Relaxed crystal structures

Pt5AlTe2 (I4/mmm), relaxed in r2SCAN+D4:
{"group": "I4/mmm", "cell": {"a": 3.944, "c": 20.002}, "sites": [["Al", "2a", 0, 0, 0], ["Pt", "2b", 0, 0, 0.5], ["Pt", "8g", 0, 0.5, 0.0955], ["Te", "4e", 0, 0, 0.316]]}

ZnPt2Te2 (R-3m), relaxed in r2SCAN+rVV10:
{"group": "R-3m", "cell": {"a": 4.099, "c": 21.071}, "sites": [["Zn", "3a", 0, 0, 0], ["Pt", "6c", 0, 0, 0.3793], ["Te", "6c", 0, 0, 0.2235]]}

PtTe (P-3m1), relaxed in r2SCAN+D4:
{"group": "P-3m1", "cell": {"a": 3.954, "c": 20.967}, "sites": [["Pt", "2d", "1/3", "2/3", 0.9645], ["Pt", "2d", "1/3", "2/3", 0.303], ["Pt", "2c", 0, 0, 0.3739], ["Te", "2c", 0, 0, 0.0952], ["Te", "2d", "1/3", "2/3", 0.7564], ["Te", "2d", "1/3", "2/3", 0.5668]]}

Pt5SbTe2 (I4/mmm), relaxed in r2SCAN+D4:
{"group": "I4/mmm", "cell": {"a": 4.027, "c": 19.439}, "sites": [["Sb", "2a", 0, 0, 0], ["Pt", "2b", 0, 0, 0.5], ["Pt", "8g", 0, 0.5, 0.1048], ["Te", "4e", 0, 0, 0.3053]]}

PtIrTe2 (R3m), relaxed in r2SCAN+D4:
{"group": "R3m", "cell": {"a": 3.946, "c": 20.347}, "sites": [["Pt", "3a", 0, 0, 0.1315], ["Ir", "3a", 0, 0, 0.8731], ["Te", "3a", 0, 0, 0.4055], ["Te", "3a", 0, 0, 0.5974]]}

Pt5Te6 (R-3m), relaxed in r2SCAN+rVV10:
{"group": "R-3m", "cell": {"a": 3.98, "c": 56.471}, "sites": [["Pt", "3a", 0, 0, 0], ["Pt", "6c", 0, 0, 0.094], ["Pt", "6c", 0, 0, 0.4535], ["Te", "6c", 0, 0, 0.3579], ["Te", "6c", 0, 0, 0.261], ["Te", "6c", 0, 0, 0.1915]]}

Pt2IrTe4 (R-3m), relaxed in r2SCAN+rVV10:
{"group": "R-3m", "cell": {"a": 3.964, "c": 36.118}, "sites": [["Ir", "3a", 0, 0, 0], ["Pt", "6c", 0, 0, 0.1464], ["Te", "6c", 0, 0, 0.296], ["Te", "6c", 0, 0, 0.4453]]}

Pt5Te6 (R-3m), relaxed in r2SCAN+D4:
{"group": "R-3m", "cell": {"a": 3.988, "c": 56.48}, "sites": [["Pt", "3a", 0, 0, 0], ["Pt", "6c", 0, 0, 0.094], ["Pt", "6c", 0, 0, 0.4534], ["Te", "6c", 0, 0, 0.3579], ["Te", "6c", 0, 0, 0.261], ["Te", "6c", 0, 0, 0.1917]]}

Pt5Te6 (R-3m), relaxed in r2SCAN+D4:
{"group": "R-3m", "cell": {"a": 3.987, "c": 112.896}, "sites": [["Pt", "6c", 0, 0, 0.3399], ["Pt", "6c", 0, 0, 0.3869], ["Pt", "6c", 0, 0, 0.4339], ["Pt", "6c", 0, 0, 0.1136], ["Pt", "6c", 0, 0, 0.1601], ["Te", "6c", 0, 0, 0.0174], ["Te", "6c", 0, 0, 0.2921], ["Te", "6c", 0, 0, 0.0658], ["Te", "6c", 0, 0, 0.2436], ["Te", "6c", 0, 0, 0.2089], ["Te", "6c", 0, 0, 0.4827]]}

Pt5Te6 (P-31c), relaxed in r2SCAN+D4:
{"group": "P-31c", "cell": {"a": 7.18, "c": 11.386}, "sites": [["Pt", "2a", 0, 0, 0.25], ["Pt", "2b", 0, 0, 0], ["Pt", "2c", "1/3", "2/3", 0.25], ["Pt", "4f", "1/3", "2/3", -0.0168], ["Te", "12i", 0.3296, -0.0102, 0.3796]]}
